Relaxed surfaces of IPGe3Sn2 (Fdd2)

Miller indices refer to the conventional cell with roughly a = 6.0 Å, b = 11.7 Å, c = 20.8 Å. A slab's termination, or an adsorbate's site, needn't be the most stable one. Unless it was free, the lattice is the bulk crystal's, which may come from another functional.

A (011) slab (18 Ge, 6 I, 6 P and 12 Sn atoms), relaxed in r2SCAN with the first 14 atoms held:
42
Lattice="6.0858 0 0 0 11.9458 0 0 0 28.5267" pbc="T T F"
I 3.043 0.078 12.289
I 1.521 6.051 12.289
Ge 4.564 4.016 13.453
Ge 0 9.989 13.453
Sn 0.317 2.209 13.679
Sn 4.248 8.182 13.679
Sn 2.726 2.906 14.896
Sn 1.838 8.879 14.896
Ge 4.949 5.951 14.964
Ge 5.702 11.924 14.964
Ge 3.427 0.667 16.169
P 3.043 5.122 16.238
Ge 1.137 6.64 16.169
P 1.521 11.095 16.238
I 4.564 3.2 7.298
I 0.001 9.173 7.298
Ge 2.25 1.685 7.857
Ge 2.314 7.658 7.857
Sn 1.434 5.543 9.377
Sn 4.59 5.942 9.391
Sn 3.13 11.516 9.377
Sn 6.06 11.914 9.391
Ge 2.105 2.983 10.004
Ge 2.459 8.956 10.004
Ge 4.395 3.74 11.003
Ge 0.169 9.713 11.003
P 0.132 2.109 11.08
P 4.432 8.082 11.08
I 0.089 3.112 17.85
I 4.476 9.085 17.85
Ge 3.255 0.931 18.622
Ge 1.309 6.904 18.622
Sn 3.295 5.229 18.849
Sn 1.269 11.202 18.849
Ge 2.932 2.877 20.079
Ge 1.632 8.85 20.079
Sn 5.03 0.04 20.263
Sn 5.62 6.013 20.263
Ge 0.395 3.415 20.58
Ge 4.17 9.388 20.58
P 4.708 2.242 21.606
P 5.942 8.215 21.606

A (010) slab (12 Ge, 4 I, 4 P and 8 Sn atoms), relaxed in r2SCAN:
28
Lattice="6.0858 0 0 3.0429 10.3687 0 0 0 24.5814" pbc="T T F"
Ge 5.952 8.444 7.434
P 3.134 2.505 7.772
Sn 4.314 6.457 7.812
I 6.095 0.087 8.025
Ge 4.964 3.879 8.151
Sn 7.675 6.561 8.451
Ge 1.4 3.875 8.8
Sn 3.409 1.114 9.944
Ge 5.546 8.956 9.913
I 4.608 5.135 10.689
P 7.484 7.702 10.76
Ge 1.709 2.788 10.979
Ge 3.37 9.01 11.376
Sn 5.767 1.24 11.484
Sn 7.289 6.424 13.097
Ge 1.848 3.826 13.205
Ge 3.231 7.973 13.602
P 5.963 2.518 13.821
I 6.13 10.32 13.892
Sn 4.931 6.299 14.637
Ge 4.025 3.771 14.669
Ge 2.922 9.059 15.781
Sn 6.153 1.377 16.131
Ge 6.485 9.063 16.43
I 7.617 5.272 16.556
Sn 2.793 1.272 16.769
P 4.655 7.689 16.81
Ge 4.431 3.26 17.147

A (011) slab (18 Ge, 6 I, 6 P and 12 Sn atoms), relaxed in r2SCAN with the first 16 atoms held:
42
Lattice="6.0858 0 0 0 11.9458 0 0 0 29.7275" pbc="T T F"
I 4.564 3.105 12.289
I 0 9.077 12.289
Ge 1.521 1.07 13.453
Ge 3.043 7.043 13.453
Sn 1.205 5.236 13.679
Sn 3.359 11.209 13.679
Sn 4.881 5.933 14.896
Sn 5.769 11.906 14.896
Ge 1.906 3.005 14.964
Ge 2.659 8.977 14.964
P 0 2.176 16.238
Ge 4.18 3.694 16.169
P 4.564 8.149 16.238
Ge 0.384 9.667 16.169
I 3.043 0.078 17.438
I 1.521 6.051 17.438
I 1.527 0.288 7.319
Ge 5.314 10.661 7.841
Ge 5.84 4.3 7.982
Sn 4.344 2.59 9.331
Sn 0.067 8.571 9.392
Sn 3.002 9.055 9.392
Sn 1.59 3.072 9.587
Ge 5.058 0.075 9.935
Ge 5.498 5.969 9.928
Ge 1.217 0.789 11.018
Ge 3.247 6.802 10.994
P 3.107 11.135 11.042
P 1.385 5.218 11.096
Ge 4.351 3.895 18.599
Ge 0.16 9.972 18.57
Sn 0.322 2.334 18.843
Sn 4.327 8.235 18.808
Ge 4.737 5.879 19.961
Ge 5.981 11.938 20.01
Sn 1.957 8.969 20.085
Sn 2.62 2.987 20.312
Ge 1.189 6.362 20.342
Ge 3.43 0.385 20.391
P 2.917 5.287 21.487
P 1.721 11.157 21.467
I 5.887 2.663 22.218

A (011) slab (18 Ge, 6 I, 6 P and 12 Sn atoms), relaxed in r2SCAN with the first 16 atoms held:
42
Lattice="6.0858 0 0 0 11.9458 0 0 0 29.7275" pbc="T T F"
I 4.564 3.105 12.289
I 0 9.077 12.289
Ge 1.521 1.07 13.453
Ge 3.043 7.043 13.453
Sn 1.205 5.236 13.679
Sn 3.359 11.209 13.679
Sn 4.881 5.933 14.896
Sn 5.769 11.906 14.896
Ge 1.906 3.005 14.964
Ge 2.659 8.977 14.964
P 0 2.176 16.238
Ge 4.18 3.694 16.169
P 4.564 8.149 16.238
Ge 0.384 9.667 16.169
I 3.043 0.078 17.438
I 1.521 6.051 17.438
I 1.467 0.335 7.357
Ge 5.202 10.557 7.877
Ge 5.856 4.294 7.982
Sn 4.358 2.57 9.311
Sn 0.151 8.559 9.391
Sn 3.021 9.08 9.425
Sn 1.603 3.049 9.569
Ge 5.068 0.051 9.926
Ge 5.533 5.975 9.92
Ge 1.217 0.785 11.014
Ge 3.281 6.801 10.992
P 1.409 5.208 11.095
P 3.113 11.148 11.061
Ge 4.332 3.886 18.602
Ge 0.148 9.978 18.564
Sn 0.309 2.332 18.83
Sn 4.326 8.235 18.803
Ge 4.729 5.876 19.949
Ge 5.979 11.939 20.008
Sn 1.952 8.972 20.064
Sn 2.585 2.993 20.317
Ge 1.183 6.365 20.342
Ge 3.426 0.39 20.394
P 2.915 5.3 21.484
P 1.721 11.152 21.462
I 6.011 2.626 22.262

A (012) slab (18 Ge, 6 I, 6 P and 12 Sn atoms), relaxed in r2SCAN with the first 17 atoms held:
42
Lattice="6.0858 0 0 3.0429 15.7569 0 0 0 26.3096" pbc="T T F"
Ge 4.564 6.518 11.044
I 3.043 2.415 11.231
P 7.607 14.118 11.362
Sn 6.402 4.884 11.848
Ge 4.949 8.84 11.84
Sn 2.726 5.94 12.771
Ge 7.223 9.885 12.753
Ge 6.086 0.873 12.996
I 4.564 12.527 13.183
P 3.043 8.473 13.314
Ge 5.702 3.195 13.792
Sn 7.291 14.996 13.799
Sn 1.838 0.295 14.723
Ge 3.427 4.24 14.705
Ge 7.607 10.985 14.947
I 6.086 6.882 15.135
P 1.521 2.828 15.266
Ge 1.828 2.148 6.912
I 2.802 8.79 8.302
Sn 3.31 0.66 8.441
Ge 4.551 5.599 8.63
Ge 5.934 12.14 8.67
Sn 6.017 1.47 8.753
Ge 2.533 3.815 8.755
P 6.297 3.953 9.47
Sn 4.151 10.646 9.984
Ge 5.608 14.327 10.009
Sn 7.681 11.592 10.679
Ge 3.432 15.542 10.813
Sn 3.393 9.336 15.744
Ge 7.741 13.271 15.722
Ge 4.191 13.741 15.895
Sn 5.797 10.459 16.695
I 4.525 0.922 16.915
Ge 3.223 5.088 17.042
P 5.888 13.008 17.286
Ge 2.984 7.525 17.643
Sn 5.705 5.388 17.737
Sn 1.54 3.157 17.911
Ge 6.813 8.682 18.458
P 4.948 7.373 19.131
I 7.632 10.111 20.443

A (013) slab (24 Ge, 8 I, 8 P and 16 Sn atoms), relaxed in r2SCAN with the first 24 atoms held:
56
Lattice="6.0858 0 0 0 20.5972 0 0 0 25.0976" pbc="T T F"
Ge 4.949 6.563 10.468
Ge 2.659 16.861 10.468
I 3.043 0.139 11.088
I 4.564 10.437 11.088
Sn 0.317 2.68 11.225
Ge 1.137 7.762 11.167
Sn 1.205 12.978 11.225
Ge 0.384 18.06 11.167
Sn 2.726 3.892 11.932
Sn 4.881 14.19 11.932
P 3.043 6.482 11.985
P 4.564 16.78 11.985
Ge 1.521 9.258 13.113
Ge 0 19.556 13.113
Ge 5.702 1.39 13.455
Ge 1.906 11.688 13.455
I 0 5.265 14.074
I 1.521 15.563 14.074
Ge 3.427 2.589 14.153
Sn 3.359 7.806 14.212
Ge 4.18 12.887 14.153
Sn 4.248 18.104 14.212
Sn 5.769 9.018 14.918
Sn 1.838 19.316 14.918
Ge 5.697 9.354 6.894
Ge 1.91 19.653 6.894
I 2.529 5.708 7.227
I 5.078 16.007 7.227
Ge 4.6 2.689 7.9
Ge 3.007 12.988 7.9
Sn 4.022 7.885 8.307
Sn 3.585 18.183 8.307
Ge 2.602 0.988 8.434
Ge 5.005 11.286 8.434
Sn 1.497 9.032 8.814
Sn 0.025 19.331 8.814
P 0.269 1.309 9.083
P 1.253 11.608 9.083
Ge 4.574 4.1 10.031
Ge 3.034 14.399 10.031
P 1.52 1.327 15.022
P 0.002 11.625 15.022
Ge 3.225 3.904 16.244
Ge 4.382 14.203 16.244
Ge 3.008 6.389 16.413
Ge 4.6 16.688 16.413
Sn 5.692 4.312 16.903
Sn 1.915 14.611 16.903
Ge 0.743 7.623 16.981
Ge 0.778 17.922 16.981
Sn 1.553 2.26 17.541
Sn 6.054 12.558 17.541
P 4.958 6.516 17.933
P 2.65 16.814 17.933
I 1.706 9.345 18.684
I 5.902 19.644 18.684
